Relaxed structures from a DFT study of Sc on C's site in SiC (P63mc)

They can include metastable forms and reference structures, such as a clean host or a free molecule. Learned potentials proposed many of the starting structures, and made any amorphous part.

A periodic cell (C47ScSi48, charge +1), relaxed in r2SCAN:
96
Lattice="0 0 10.0772 9.2335 5.3309 0 0 10.6619 0" pbc="T T T"
Si 0.012 5.336 0.002
Si 6.168 5.338 -0.001
Si 1.551 7.991 0.018
Si 3.088 10.669 0.002
Si 6.157 10.675 0.018
C 1.744 2.784 1.731
C 0.037 0.026 1.9
C 0.02 5.338 1.887
C 6.185 5.348 1.916
C 3.115 5.36 1.879
C 1.553 8.002 1.902
C 4.595 8.033 1.885
C 7.735 8.016 1.9
C 3.094 10.675 1.887
C 6.168 10.671 1.902
C 4.661 13.345 1.879
C 7.716 13.29 1.885
Si 0.292 1.946 2.242
Si 4.627 4.449 2.528
Si 1.578 4.49 2.503
Si 0.027 7.102 2.533
Si 3.081 7.114 2.535
Si 6.09 7.164 2.467
Si 1.574 9.773 2.544
Si 4.625 9.8 2.533
Si 7.712 9.805 2.544
Si 3.138 12.449 2.503
Si 6.163 12.439 2.534
Si 7.71 15.02 2.467
Sc 8.085 6.446 3.757
C 3.018 1.76 4.383
C 1.495 4.399 4.383
C 4.596 4.431 4.415
C 0.003 7.112 4.423
C 3.083 7.067 4.423
C 1.625 9.676 4.433
C 4.622 9.775 4.423
C 7.654 9.897 4.433
C 6.124 12.464 4.423
C 6.129 7.137 4.451
C 7.706 15.068 4.451
Si 1.288 2.521 4.897
Si 4.564 2.657 5.032
Si 0.007 5.344 5.04
Si 3.044 5.289 5.032
Si 3.093 10.66 5.04
Si 6.095 5.295 5.098
Si 1.563 7.94 5.059
Si 4.591 8.004 5.067
Si 6.119 10.71 5.059
Si 7.689 13.301 5.067
Si 7.618 8.24 5.226
Si 0.172 10.474 5.225
C 1.478 2.63 6.87
C 4.604 2.658 6.911
C 3.065 5.323 6.911
C 1.534 7.979 6.945
C 4.6 7.996 6.95
C 3.074 10.66 6.929
C 6.138 10.667 6.945
C 9.23 10.659 6.929
C 7.686 13.313 6.949
C 6.148 5.326 6.954
C 7.65 8.03 7.045
C 0.007 10.607 7.045
Si 3.055 3.541 7.49
Si 0.001 3.558 7.571
Si 1.538 6.206 7.566
Si 4.6 6.216 7.567
Si 7.692 6.218 7.58
Si 3.063 8.885 7.569
Si 6.114 8.906 7.613
Si 1.544 11.549 7.57
Si 7.688 11.537 7.569
Si 4.605 11.555 7.566
Si 6.145 14.202 7.567
Si 9.232 14.169 7.613
C 3.12 3.578 9.377
C 1.558 0.901 9.455
C 0.021 3.565 9.456
C 1.551 6.221 9.459
C 4.63 6.233 9.462
C 7.707 6.226 9.473
C 0.01 8.869 9.493
C 3.074 8.894 9.459
C 6.147 8.901 9.493
C 7.701 11.543 9.459
C 4.624 11.56 9.459
C 6.174 14.22 9.462
Si 1.607 2.704 9.974
Si 4.63 2.676 10.062
Si 3.094 5.337 10.062
Si 4.607 8.012 10.075
Si 7.705 8.011 10.071
Si 0.017 10.664 10.072
Si 7.703 13.311 10.075

A periodic cell (C47ScSi48, charge +3), relaxed in r2SCAN:
96
Lattice="0 0 10.0772 9.2335 5.3309 0 0 10.6619 0" pbc="T T T"
Si 0.012 5.337 0.001
Si 1.551 7.991 0.017
Si 3.089 10.669 0.001
Si 6.157 10.675 0.017
C 1.741 2.783 1.745
C 0.028 0.025 1.882
C 0.019 5.329 1.891
C 3.119 5.364 1.88
C 6.189 5.35 1.921
C 1.544 8.005 1.906
C 4.58 8.042 1.877
C 7.73 8.009 1.881
C 3.086 10.679 1.891
C 6.166 10.662 1.905
C 4.666 13.346 1.881
C 7.715 13.271 1.877
Si 0.279 1.942 2.202
Si 6.066 7.173 2.417
Si 7.704 14.992 2.416
Si 4.625 4.447 2.528
Si 1.584 4.495 2.494
Si 0.025 7.093 2.53
Si 3.074 7.12 2.524
Si 1.562 9.778 2.529
Si 4.616 9.803 2.529
Si 7.71 9.792 2.529
Si 6.162 12.428 2.524
Si 3.145 12.452 2.494
Sc 8.068 6.432 3.656
C 3.055 1.767 4.382
C 1.519 4.43 4.382
C 4.605 4.436 4.414
C 3.077 7.097 4.414
C 6.14 7.13 4.447
C 1.565 9.76 4.433
C 4.611 9.776 4.421
C 7.695 9.803 4.433
C 6.143 12.441 4.414
C 9.232 12.434 4.422
C 7.704 15.077 4.447
Si 1.465 2.625 4.957
Si 4.591 2.661 5.043
Si 3.062 5.312 5.043
Si 0.016 5.335 5.055
Si 6.091 5.293 5.108
Si 1.542 7.953 5.066
Si 4.57 8.017 5.073
Si 3.088 10.674 5.055
Si 6.118 10.688 5.066
Si 7.688 13.277 5.073
Si 7.489 8.205 5.288
Si 0.075 10.378 5.29
C 1.5 2.643 6.882
C -0.001 5.33 6.933
C 3.071 5.333 6.914
C 1.532 7.987 6.942
C 4.603 7.998 6.949
C 3.076 10.662 6.932
C 6.144 10.66 6.942
C 4.615 13.32 6.914
C 7.689 13.314 6.949
C 6.15 5.328 6.957
C 7.663 8.014 7.056
C 0 10.624 7.057
Si 3.081 3.556 7.506
Si 0.013 3.568 7.576
Si 1.541 6.209 7.571
Si 4.603 6.219 7.573
Si 7.678 6.209 7.603
Si 3.063 8.888 7.573
Si 6.106 8.912 7.625
Si 7.69 11.535 7.573
Si 1.557 11.554 7.576
Si 4.609 11.557 7.571
Si 6.148 14.203 7.573
Si 9.232 14.158 7.627
C 3.124 3.58 9.386
C 1.559 0.905 9.455
C 0.025 3.563 9.455
C 1.551 6.222 9.462
C 4.631 6.234 9.464
C 7.703 6.224 9.475
C 0.01 8.868 9.493
C 3.072 8.895 9.459
C 6.147 8.901 9.492
C 7.701 11.539 9.459
C 4.625 11.559 9.461
C 6.176 14.22 9.464
Si 1.611 2.707 9.976
Si 7.704 8.009 10.049
Si 0.015 10.663 10.05
Si 4.633 2.675 10.062
Si 3.095 5.341 10.062
Si 6.166 5.337 10.07
Si 4.602 8.013 10.064
Si 7.701 13.306 10.064

A periodic cell (C47ScSi48, charge +3, atomic moments summing to 1.3 μB), relaxed in r2SCAN:
96
Lattice="0 0 10.0772 9.2335 5.3309 0 0 10.6619 0" pbc="T T T"
Si 0.01 5.342 0.004
Si 1.551 7.99 0.014
Si 3.093 10.665 0.004
Si 6.157 10.675 0.014
C 1.703 2.76 1.78
C 0.023 0.017 1.885
C 0.016 5.334 1.892
C 6.182 5.346 1.922
C 3.105 5.353 1.889
C 1.542 8.003 1.9
C 4.582 8.033 1.879
C 7.721 8.007 1.885
C 3.089 10.674 1.892
C 6.163 10.66 1.9
C 4.649 13.34 1.889
C 7.709 13.279 1.879
Si 0.203 1.894 2.036
Si 6.061 7.16 2.443
Si 7.691 14.996 2.443
Si 4.617 4.443 2.533
Si 1.566 4.486 2.509
Si 0.021 7.1 2.531
Si 3.069 7.113 2.528
Si 1.575 9.769 2.532
Si 4.62 9.796 2.531
Si 7.709 9.807 2.532
Si 3.129 12.441 2.509
Si 6.155 12.428 2.527
Sc 8.079 6.441 3.714
C 3.047 1.763 4.395
C 1.512 4.424 4.395
C 4.601 4.434 4.419
C 0.005 7.113 4.422
C 3.081 7.083 4.417
C 6.139 7.137 4.444
C 1.607 9.715 4.426
C 4.623 9.777 4.422
C 7.678 9.862 4.426
C 6.135 12.453 4.416
C 7.711 15.075 4.444
Si 1.476 2.63 5.016
Si 4.59 2.663 5.049
Si 3.063 5.31 5.049
Si 6.088 5.292 5.112
Si 0.012 5.351 5.056
Si 1.559 7.945 5.063
Si 4.575 8.013 5.07
Si 3.101 10.662 5.055
Si 6.121 10.705 5.063
Si 7.688 13.283 5.07
Si 7.538 8.246 5.241
Si 0.137 10.4 5.241
C 1.51 2.649 6.917
C 0.001 5.333 6.935
C 3.073 5.331 6.923
C 1.538 7.986 6.942
C 4.607 7.997 6.946
C 3.08 10.662 6.935
C 6.146 10.666 6.942
C 4.614 13.323 6.923
C 7.69 13.318 6.946
C 6.15 5.328 6.958
C 7.673 8.021 7.028
C 0.01 10.631 7.028
Si 3.086 3.559 7.524
Si 0.011 3.573 7.578
Si 1.543 6.212 7.573
Si 4.604 6.221 7.576
Si 7.685 6.214 7.579
Si 0.002 8.833 7.607
Si 3.067 8.887 7.572
Si 6.112 8.912 7.607
Si 7.691 11.539 7.572
Si 1.561 11.55 7.577
Si 4.613 11.557 7.573
Si 6.151 14.203 7.575
C 3.122 3.58 9.407
C 1.559 0.901 9.46
C 0.021 3.565 9.46
C 1.55 6.221 9.463
C 4.628 6.232 9.468
C 7.703 6.224 9.463
C 0.008 8.866 9.482
C 3.073 8.894 9.459
C 6.143 8.901 9.483
C 7.7 11.541 9.459
C 4.624 11.559 9.463
C 6.172 14.219 9.468
Si 1.609 2.706 9.978
Si 7.691 8.013 10.03
Si 0.013 10.651 10.03
Si 3.091 5.341 10.073
Si 6.163 5.335 10.071
Si 4.601 8.01 10.067
Si 4.632 13.333 10.073
Si 7.699 13.307 10.067

A periodic cell (C47ScSi48, atomic moments summing to 0.5 μB), relaxed in r2SCAN:
96
Lattice="0 0 10.0772 9.2335 5.3309 0 0 10.6619 0" pbc="T T T"
Si 0.011 5.334 0.005
Si 6.174 5.342 0.001
Si 1.548 7.991 0.021
Si 3.086 10.669 0.005
Si 6.155 10.672 0.021
C 1.741 2.782 1.727
C 0.018 5.336 1.89
C 6.188 5.35 1.915
C 3.116 5.357 1.879
C 1.553 7.999 1.906
C 4.591 8.032 1.88
C 7.725 8.025 1.888
C 0.04 10.674 1.888
C 3.091 10.675 1.889
C 6.165 10.672 1.906
C 4.659 13.347 1.879
C 7.713 13.288 1.88
Si 0.271 1.933 2.204
Si 1.577 4.483 2.506
Si 4.633 4.452 2.533
Si 0.024 7.1 2.536
Si 3.08 7.113 2.536
Si 6.089 7.169 2.483
Si 4.621 9.799 2.536
Si 6.161 12.439 2.536
Si 3.131 12.451 2.506
Si 7.714 15.017 2.484
Si 1.567 9.774 2.551
Si 7.709 9.798 2.551
Sc 8.12 6.466 3.759
C 3.018 1.766 4.384
C 1.5 4.396 4.384
C 4.61 4.439 4.419
C 0.003 7.106 4.425
C 3.079 7.07 4.424
C 6.113 7.148 4.434
C 1.608 9.685 4.443
C 4.616 9.778 4.425
C 7.653 9.877 4.443
C 6.124 12.459 4.423
C 7.707 15.048 4.433
Si 1.259 2.505 4.884
Si 4.566 2.663 5.028
Si 0.007 5.336 5.038
Si 3.05 5.289 5.028
Si 3.085 10.665 5.038
Si 6.137 5.32 5.092
Si 1.558 7.944 5.058
Si 4.595 8.001 5.059
Si 6.121 10.704 5.059
Si 7.688 13.306 5.059
Si 7.636 8.196 5.247
Si 0.143 10.511 5.245
C 1.476 2.629 6.872
C 4.606 2.662 6.909
C 0 5.329 6.929
C 3.069 5.323 6.909
C 1.537 7.975 6.945
C 4.6 7.999 6.947
C 3.076 10.663 6.929
C 6.137 10.67 6.945
C 7.689 13.311 6.948
C 6.156 5.331 6.951
C 7.646 8.046 7.07
C 0.018 10.595 7.069
Si 3.054 3.539 7.485
Si 0.001 3.561 7.573
Si 1.541 6.206 7.563
Si 4.607 6.216 7.56
Si 7.702 6.223 7.56
Si 0.003 8.832 7.617
Si 3.063 8.887 7.567
Si 6.112 8.913 7.617
Si 1.546 11.547 7.573
Si 7.69 11.536 7.567
Si 4.606 11.558 7.563
Si 6.149 14.209 7.56
C 3.122 3.579 9.374
C 1.561 0.901 9.457
C 0.022 3.567 9.457
C 1.552 6.219 9.46
C 4.631 6.233 9.459
C 7.709 6.228 9.467
C 0.008 8.861 9.495
C 3.07 8.895 9.459
C 6.139 8.903 9.495
C 7.699 11.538 9.459
C 4.623 11.561 9.46
C 6.175 14.221 9.459
Si 1.607 2.705 9.975
Si 4.63 2.679 10.062
Si 3.096 5.336 10.062
Si 4.604 8.012 10.076
Si 7.703 8.012 10.07
Si 0.017 10.661 10.07
Si 7.702 13.308 10.075

A periodic cell (C47ScSi48, charge +2, atomic moments summing to 0.6 μB), relaxed in r2SCAN:
96
Lattice="0 0 10.0772 9.2335 5.3309 0 0 10.6619 0" pbc="T T T"
Si 1.546 7.99 0.014
Si 6.154 10.671 0.014
C 1.736 2.779 1.74
C 0.03 0.024 1.889
C 0.015 5.332 1.887
C 6.187 5.349 1.921
C 3.114 5.36 1.878
C 1.544 8.001 1.901
C 4.583 8.035 1.878
C 7.73 8.011 1.889
C 3.086 10.674 1.886
C 6.163 10.663 1.901
C 4.66 13.344 1.878
C 7.711 13.279 1.878
Si 0.278 1.938 2.226
Si 6.074 7.169 2.441
Si 7.706 15.003 2.442
Si 4.625 4.447 2.526
Si 1.577 4.491 2.494
Si 0.021 7.096 2.528
Si 3.073 7.116 2.526
Si 1.565 9.773 2.535
Si 4.617 9.798 2.528
Si 7.707 9.796 2.535
Si 3.138 12.447 2.494
Si 6.16 12.43 2.526
Sc 8.081 6.442 3.714
C 3.04 1.758 4.38
C 1.504 4.42 4.38
C 4.596 4.43 4.413
C 3.072 7.08 4.415
C 6.125 7.129 4.447
C 1.588 9.718 4.432
C 4.614 9.771 4.419
C 7.671 9.843 4.432
C 6.128 12.446 4.415
C 9.229 12.438 4.419
C 7.697 15.066 4.447
Si 1.404 2.588 4.93
Si 4.578 2.657 5.037
Si 0.004 5.339 5.046
Si 3.052 5.302 5.037
Si 3.087 10.661 5.046
Si 6.087 5.29 5.104
Si 1.547 7.948 5.059
Si 4.574 8.005 5.067
Si 6.118 10.693 5.059
Si 7.681 13.285 5.067
Si 7.542 8.207 5.25
Si 0.105 10.426 5.248
C 1.487 2.635 6.875
C 3.064 5.326 6.912
C 1.529 7.982 6.941
C 4.599 7.994 6.946
C 3.071 10.658 6.928
C 6.138 10.66 6.941
C 9.228 10.658 6.929
C 4.606 13.317 6.912
C 7.683 13.312 6.946
C 6.144 5.324 6.956
C 7.654 8.018 7.045
C 9.231 15.946 7.044
Si 3.066 3.547 7.499
Si 0.002 3.562 7.57
Si 1.536 6.207 7.566
Si 4.597 6.215 7.57
Si 7.681 6.211 7.59
Si 3.06 8.883 7.568
Si 6.108 8.905 7.615
Si 1.547 11.547 7.57
Si 7.685 11.535 7.568
Si 4.604 11.553 7.566
Si 6.142 14.2 7.57
Si 9.228 14.164 7.615
C 3.117 3.576 9.382
C 1.555 0.901 9.453
C 0.019 3.561 9.453
C 1.547 6.22 9.458
C 4.627 6.231 9.463
C 7.701 6.223 9.473
C 0.006 8.867 9.488
C 3.07 8.892 9.456
C 6.144 8.898 9.488
C 7.697 11.539 9.456
C 4.622 11.556 9.458
C 6.171 14.218 9.463
Si 1.604 2.703 9.976
Si 4.627 2.672 10.06
Si 0.008 5.335 10.076
Si 3.089 5.337 10.06
Si 6.164 5.335 10.075
Si 4.601 8.011 10.067
Si 7.7 8.007 10.058
Si 0.012 10.661 10.058
Si 3.085 10.667 10.075
Si 7.699 13.307 10.067

A periodic cell (C47ScSi48, charge -2, atomic moments summing to 0.5 μB), relaxed in r2SCAN:
96
Lattice="0 0 10.0772 9.2335 5.3309 0 0 10.6619 0" pbc="T T T"
Si 0.018 0.072 0.021
Si 0.01 5.336 0.008
Si 6.171 5.34 0.004
Si 1.543 7.999 0.028
Si 4.612 8.011 0.005
Si 7.766 7.976 0.021
Si 3.087 10.667 0.008
Si 6.16 10.664 0.028
Si 7.705 13.316 0.005
Si 0.157 1.868 1.767
C 1.731 2.776 1.786
C 0.007 5.325 1.897
C 6.184 5.347 1.919
C 3.106 5.351 1.886
C 1.549 7.988 1.912
C 4.572 8.026 1.883
C 7.645 8.045 1.916
C 0.019 10.595 1.916
C 3.076 10.67 1.896
C 6.154 10.675 1.911
C 4.649 13.341 1.886
C 7.699 13.274 1.884
Si 3.106 1.794 2.523
Si 4.626 4.448 2.534
Si 1.568 4.458 2.524
Si 0.015 7.097 2.535
Si 3.074 7.106 2.536
Si 6.068 7.171 2.509
Si 4.615 9.792 2.535
Si 6.152 12.436 2.536
Si 7.707 14.999 2.508
Si 1.549 9.758 2.566
Si 7.686 9.79 2.566
Sc 8.23 6.531 3.7
C 3.052 1.768 4.399
C 1.519 4.425 4.399
C 4.616 4.442 4.42
C 0.007 7.111 4.424
C 3.09 7.08 4.429
C 6.119 7.138 4.428
C 4.624 9.779 4.425
C 6.138 12.464 4.429
C 7.704 15.059 4.428
C 1.612 9.687 4.454
C 7.657 9.88 4.454
Si 1.272 2.513 4.879
Si 4.58 2.664 5.03
Si 0.014 5.34 5.035
Si 3.058 5.301 5.03
Si 3.093 10.669 5.035
Si 6.158 5.332 5.067
Si 1.562 7.952 5.061
Si 4.617 8.002 5.056
Si 6.129 10.704 5.062
Si 7.7 13.324 5.057
Si 7.643 8.174 5.242
Si 0.128 10.528 5.24
C 1.489 2.637 6.878
C 4.61 2.665 6.916
C 0.003 5.337 6.923
C 3.074 5.325 6.917
C 6.158 5.332 6.934
C 3.084 10.661 6.923
C 1.541 7.977 6.95
C 4.607 8.001 6.95
C 6.14 10.673 6.951
C 7.694 13.316 6.951
C 7.648 8.049 7.072
C 0.022 10.596 7.07
Si 3.052 3.539 7.504
Si 0.008 3.568 7.568
Si 6.152 3.553 7.562
Si 1.542 6.208 7.569
Si 4.615 6.216 7.562
Si 7.702 6.223 7.557
Si 0.008 8.841 7.63
Si 3.068 8.89 7.57
Si 6.121 8.913 7.631
Si 1.555 11.55 7.567
Si 7.695 11.54 7.57
Si 4.609 11.558 7.569
C 0.028 3.602 9.432
C 3.111 3.573 9.391
C 7.68 6.211 9.441
C 1.594 11.55 9.432
C 1.552 6.225 9.467
C 4.627 6.23 9.463
C 0.008 8.875 9.503
C 3.074 8.892 9.463
C 6.151 8.896 9.503
C 7.699 11.544 9.463
C 4.628 11.558 9.467
C 6.17 14.219 9.462
Si 1.567 2.682 10.016
Si 4.621 2.676 10.072
Si 3.089 5.329 10.072

A periodic cell (C47ScSi48, charge +5), relaxed in r2SCAN:
96
Lattice="0 0 10.0772 9.2335 5.3309 0 0 10.6619 0" pbc="T T T"
Si 0.01 5.35 0.015
Si 3.091 5.349 0.01
Si 1.553 7.986 0.018
Si 3.099 10.661 0.015
Si 6.154 10.68 0.018
Si 4.639 13.329 0.01
Si 0.137 1.856 1.669
C 1.649 2.729 1.831
C 0.003 0.016 1.871
C 0.01 5.327 1.901
C 3.091 5.344 1.9
C 6.17 5.339 1.919
C 1.531 8.004 1.905
C 4.564 8.035 1.878
C 7.711 7.991 1.872
C 6.159 10.65 1.905
C 3.079 10.672 1.901
C 4.635 13.332 1.9
C 7.701 13.262 1.878
Si 6.028 7.15 2.417
Si 7.666 14.973 2.416
Si 4.603 4.434 2.539
Si 1.55 4.474 2.52
Si 0.017 7.093 2.536
Si 3.056 7.109 2.53
Si 1.569 9.77 2.527
Si 4.612 9.796 2.536
Si 7.706 9.802 2.527
Si 3.11 12.433 2.52
Si 6.145 12.418 2.53
Sc 8.087 6.445 3.594
C 3.052 1.771 4.411
C 1.52 4.424 4.411
C 4.614 4.441 4.424
C 0.009 7.112 4.426
C 3.089 7.098 4.418
C 6.187 7.137 4.429
C 1.587 9.757 4.428
C 4.624 9.78 4.425
C 7.703 9.823 4.429
C 6.151 12.451 4.418
C 7.734 15.116 4.429
Si 1.583 2.691 5.102
Si 4.608 2.67 5.063
Si 3.078 5.322 5.063
Si 6.102 5.3 5.112
Si 0.018 5.352 5.07
Si 1.555 7.949 5.072
Si 4.58 8.024 5.071
Si 3.105 10.668 5.069
Si 6.122 10.7 5.072
Si 7.699 13.282 5.071
Si 7.531 8.238 5.277
Si 0.127 10.397 5.278
C 0.006 5.336 6.945
C 3.079 5.336 6.933
C 1.544 7.991 6.943
C 4.615 7.999 6.943
C 3.085 10.665 6.945
C 6.153 10.668 6.943
C 4.622 13.326 6.933
C 7.696 13.325 6.943
C 1.529 2.66 6.955
C 6.157 5.331 6.956
C 7.684 8.018 7.041
C 0.013 10.642 7.041
Si 3.111 3.572 7.548
Si 0.018 3.582 7.587
Si 1.548 6.216 7.582
Si 4.608 6.226 7.578
Si 7.68 6.211 7.58
Si 0.007 8.823 7.608
Si 3.071 8.889 7.576
Si 6.107 8.921 7.607
Si 7.695 11.542 7.576
Si 1.572 11.552 7.587
Si 4.618 11.56 7.582
Si 6.157 14.205 7.578
C 3.135 3.587 9.431
C 1.556 0.902 9.474
C 0.021 3.562 9.474
C 1.55 6.219 9.471
C 4.626 6.233 9.47
C 7.695 6.219 9.458
C 0.006 8.85 9.479
C 3.068 8.895 9.461
C 6.129 8.907 9.479
C 7.699 11.537 9.461
C 4.622 11.56 9.471
C 6.172 14.217 9.47
Si 1.629 2.717 9.968
Si 7.663 8.02 9.981
Si 0.004 10.623 9.981
Si 6.152 5.329 10.067
Si 4.59 8.009 10.065
Si 7.692 13.298 10.065

A periodic cell (C47ScSi48, charge +4, atomic moments summing to 0.7 μB), relaxed in r2SCAN:
96
Lattice="0 0 10.0772 9.2335 5.3309 0 0 10.6619 0" pbc="T T T"
Si 0.009 5.35 0.013
Si 3.089 5.347 0.009
Si 1.554 7.986 0.017
Si 3.098 10.661 0.013
Si 6.154 10.679 0.016
Si 4.636 13.329 0.009
Si 0.131 1.855 1.727
C 1.647 2.729 1.829
C 0.01 0.015 1.884
C 0.011 5.333 1.898
C 3.09 5.343 1.899
C 6.172 5.34 1.921
C 1.536 8.003 1.901
C 4.575 8.03 1.88
C 7.712 7.999 1.885
C 3.084 10.671 1.898
C 6.16 10.655 1.901
C 4.633 13.332 1.899
C 7.702 13.273 1.879
Si 6.045 7.148 2.443
Si 7.67 14.985 2.442
Si 4.605 4.436 2.538
Si 1.548 4.476 2.523
Si 0.018 7.099 2.535
Si 3.062 7.109 2.533
Si 1.578 9.766 2.532
Si 4.618 9.793 2.535
Si 7.708 9.813 2.533
Si 3.109 12.431 2.522
Si 6.146 12.423 2.533
Sc 8.104 6.448 3.682
C 3.043 1.766 4.41
C 1.513 4.423 4.411
C 4.607 4.438 4.423
C 0.011 7.118 4.424
C 3.09 7.085 4.42
C 6.171 7.14 4.433
C 1.613 9.717 4.426
C 4.629 9.779 4.424
C 7.684 9.868 4.427
C 6.138 12.457 4.419
C 7.724 15.093 4.432
Si 1.528 2.665 5.084
Si 4.598 2.669 5.059
Si 3.072 5.316 5.059
Si 6.097 5.297 5.11
Si 0.013 5.36 5.063
Si 1.565 7.946 5.066
Si 4.585 8.017 5.069
Si 3.107 10.659 5.062
Si 6.125 10.708 5.066
Si 7.694 13.286 5.069
Si 7.577 8.253 5.235
Si 0.153 10.415 5.238
C 0.005 5.336 6.943
C 3.078 5.333 6.933
C 1.543 7.987 6.943
C 4.613 7.998 6.944
C 3.084 10.664 6.942
C 6.149 10.669 6.943
C 4.618 13.326 6.933
C 7.693 13.322 6.944
C 1.525 2.658 6.952
C 6.156 5.331 6.956
C 7.683 8.023 7.024
C 0.016 10.637 7.024
Si 3.101 3.567 7.544
Si 0.014 3.579 7.583
Si 1.547 6.215 7.579
Si 4.608 6.225 7.577
Si 7.688 6.215 7.567
Si 0.005 8.832 7.599
Si 3.071 8.887 7.573
Si 6.114 8.915 7.597
Si 1.567 11.55 7.581
Si 7.693 11.542 7.573
Si 4.617 11.558 7.578
Si 6.156 14.204 7.577
C 3.128 3.583 9.431
C 1.556 0.899 9.47
C 0.018 3.564 9.471
C 1.55 6.219 9.468
C 4.626 6.231 9.471
C 7.698 6.222 9.455
C 0.006 8.853 9.478
C 3.071 8.894 9.46
C 6.132 8.906 9.477
C 7.699 11.539 9.46
C 4.621 11.56 9.468
C 6.17 14.218 9.471
Si 1.619 2.712 9.971
Si 7.667 8.02 9.992
Si 0.006 10.627 9.992
Si 6.155 5.331 10.072
Si 4.594 8.008 10.069
Si 7.693 13.301 10.068

A periodic cell (C47ScSi48, charge -3), relaxed in r2SCAN:
96
Lattice="0 0 10.0772 9.2335 5.3309 0 0 10.6619 0" pbc="T T T"
Si 0.026 0.079 0.023
Si 0.019 5.339 0.009
Si 6.188 5.347 0.001
Si 1.552 8.001 0.028
Si 4.619 8.013 0.002
Si 7.777 7.976 0.023
Si 3.096 10.671 0.009
Si 6.168 10.668 0.028
Si 7.712 13.318 0.002
Si 0.16 1.866 1.79
C 1.738 2.777 1.787
C 0.015 5.327 1.898
C 3.116 5.35 1.884
C 6.199 5.353 1.917
C 1.559 7.985 1.91
C 4.574 8.025 1.875
C 7.643 8.063 1.913
C 0.036 10.579 1.913
C 3.084 10.672 1.897
C 6.158 10.681 1.91
C 4.655 13.346 1.885
C 7.702 13.272 1.876
Si 3.112 1.799 2.524
Si 1.577 4.457 2.524
Si 4.641 4.454 2.536
Si 0.019 7.1 2.535
Si 3.083 7.105 2.532
Si 6.074 7.188 2.511
Si 4.623 9.79 2.534
Si 6.158 12.44 2.533
Si 7.728 14.992 2.511
Si 1.555 9.753 2.571
Si 7.687 9.794 2.571
Sc 8.228 6.528 3.686
C 3.059 1.776 4.399
C 1.532 4.425 4.399
C 4.637 4.452 4.42
C 0.017 7.107 4.424
C 3.098 7.084 4.425
C 6.119 7.156 4.418
C 4.627 9.786 4.424
C 6.147 12.465 4.425
C 7.721 15.046 4.418
C 1.613 9.692 4.458
C 7.663 9.876 4.458
Si 1.272 2.51 4.878
Si 4.593 2.672 5.027
Si 0.023 5.337 5.035
Si 3.074 5.305 5.027
Si 3.096 10.675 5.034
Si 6.199 5.354 5.066
Si 1.569 7.953 5.059
Si 4.625 8.005 5.05
Si 6.136 10.705 5.06
Si 7.708 13.327 5.05
Si 7.663 8.151 5.243
Si 0.119 10.554 5.241
C 1.493 2.638 6.881
C 4.618 2.67 6.914
C 0.011 5.337 6.922
C 3.084 5.326 6.914
C 6.167 5.335 6.932
C 1.551 7.974 6.948
C 4.613 8.007 6.948
C 3.09 10.666 6.922
C 6.144 10.68 6.949
C 7.704 13.316 6.948
C 7.652 8.065 7.076
C 0.04 10.589 7.074
Si 3.061 3.542 7.503
Si 7.717 6.23 7.524
Si 0.011 3.573 7.569
Si 6.163 3.562 7.554
Si 1.552 6.209 7.562
Si 4.63 6.218 7.555
Si 0.022 8.839 7.631
Si 3.074 8.896 7.566
Si 6.128 8.923 7.631
Si 1.563 11.547 7.568
Si 7.705 11.538 7.567
Si 4.616 11.563 7.563
C 0.039 3.605 9.434
C 3.12 3.575 9.391
C 7.694 6.217 9.428
C 1.605 11.555 9.434
C 1.563 6.227 9.464
C 4.64 6.233 9.458
C 0.018 8.876 9.502
C 3.083 8.897 9.459
C 6.159 8.901 9.503
C 7.71 11.545 9.46
C 4.638 11.564 9.464
C 6.181 14.225 9.458
Si 1.573 2.682 10.022
Si 4.632 2.682 10.071
Si 3.102 5.332 10.071
